Relaxed structures: R-3m Sb2Te2Se(0001) on R-3m RbSmSe2(0001)

2 cells of Sb2Te2Se(0001) on 2 of RbSmSe2(0001), with [1-210] along [11-20]; the film is strained by +2.1% and +2.1% in the plane and −2.2% along its normal. The learned potential PET-MAD placed the film on the substrate, for up to three pairs of terminations. DFT then relaxed up to 6 Å on each side of the interface, with the rest of the substrate held and the rest of the film rigid, and the same atoms of each slab alone.

The interface (6 Rb, 12 Sb, 18 Se, 6 Sm and 12 Te atoms), relaxed in r2SCAN+rVV10:
54
Lattice="-2.1445 3.7144 0 -6.4335 -3.7144 0 0 0 67.2" pbc="T T F"
Rb -4.311 -0.018 7.305
Se -6.437 -1.242 9.402
Se -4.288 2.476 9.386
Sm -6.456 1.224 10.929
Sm -2.125 1.246 10.9
Se -4.289 0 12.449
Se 0 0 12.449
Rb -6.434 -1.238 14.812
Rb -2.145 -1.238 14.812
Se -4.289 -2.476 17.174
Se -2.144 1.238 17.174
Sm -4.289 0 18.766
Sm 0 0 18.766
Se -6.434 -1.238 20.358
Se -2.145 -1.238 20.358
Rb -4.289 -2.476 22.721
Rb -2.144 1.238 22.721
Se -8.567 0.006 25.046
Se -4.297 -0.005 25.048
Sm -4.271 2.485 26.633
Sm -6.45 -1.249 26.661
Se -6.433 1.237 28.203
Se -2.142 1.239 28.198
Rb -4.281 0.002 30.319
Te -6.339 1.282 33.228
Te -2.029 1.292 33.183
Sb -8.474 0.048 34.914
Sb -4.137 0.077 34.903
Se -6.341 -1.197 36.618
Se -4.179 2.528 36.611
Sb -6.328 1.287 38.387
Sb -2.039 1.287 38.387
Te -8.473 0.049 40.084
Te -4.184 0.049 40.084
Te -6.328 -1.189 43.126
Te -4.184 2.525 43.126
Sb -6.328 1.287 44.823
Sb -2.039 1.287 44.823
Se -8.473 0.049 46.566
Se -4.184 0.049 46.566
Sb -6.328 -1.189 48.309
Sb -4.184 2.525 48.309
Te -6.328 1.287 50.006
Te -2.039 1.287 50.006
Te -8.473 0.049 53.048
Te -4.184 0.049 53.048
Sb -6.328 -1.189 54.745
Sb -4.184 2.525 54.745
Se -6.335 1.283 56.496
Se -2.046 1.283 56.496
Sb -8.477 0.051 58.254
Sb -4.188 0.051 58.254
Te -6.33 -1.19 59.939
Te -4.186 2.525 59.939

The slab of R-3m RbSmSe2(0001) alone (6 Rb, 12 Se and 6 Sm atoms), relaxed in r2SCAN+rVV10:
24
Lattice="-2.1445 3.7144 0 -6.4335 -3.7144 0 0 0 36" pbc="T T F"
Rb -4.311 -0.018 6.546
Se -6.437 -1.242 8.644
Se -4.288 2.476 8.627
Sm -2.125 1.246 10.141
Sm -6.456 1.224 10.17
Se -4.289 0 11.691
Se 0 0 11.691
Rb -6.434 -1.238 14.053
Rb -2.145 -1.238 14.053
Se -4.289 -2.476 16.416
Se -2.144 1.238 16.416
Sm -4.289 0 18.008
Sm 0 0 18.008
Se -6.434 -1.238 19.6
Se -2.145 -1.238 19.6
Rb -4.289 -2.476 21.962
Rb -2.144 1.238 21.962
Se -6.42 -3.705 24.315
Se -4.301 -0.006 24.319
Sm -6.455 -1.249 25.915
Sm -2.123 -1.225 25.886
Se -4.291 -2.476 27.495
Se -2.14 1.242 27.477
Rb -4.271 0.012 29.509

The strained slab of R-3m Sb2Te2Se(0001) alone (12 Sb, 6 Se and 12 Te atoms), relaxed in r2SCAN+rVV10:
30
Lattice="-2.1445 3.7144 0 -6.4335 -3.7144 0 0 0 40.32" pbc="T T F"
Te -6.321 1.289 6.787
Te -2.032 1.289 6.787
Sb -8.468 0.054 8.473
Sb -4.179 0.054 8.473
Se -6.318 -1.186 10.23
Se -4.174 2.528 10.23
Sb -6.324 1.286 11.981
Sb -2.035 1.286 11.981
Te -8.468 0.048 13.678
Te -4.179 0.048 13.678
Te -6.324 -1.19 16.72
Te -4.179 2.525 16.72
Sb -6.324 1.286 18.416
Sb -2.035 1.286 18.416
Se -8.468 0.048 20.159
Se -4.179 0.048 20.159
Sb -6.324 -1.19 21.902
Sb -4.179 2.525 21.902
Te -6.324 1.286 23.599
Te -2.035 1.286 23.599
Te -8.468 0.048 26.641
Te -4.179 0.048 26.641
Sb -6.324 -1.19 28.338
Sb -4.179 2.525 28.338
Se -6.331 1.283 30.089
Se -2.042 1.283 30.089
Sb -8.473 0.051 31.847
Sb -4.184 0.051 31.847
Te -6.326 -1.19 33.533
Te -4.181 2.524 33.533
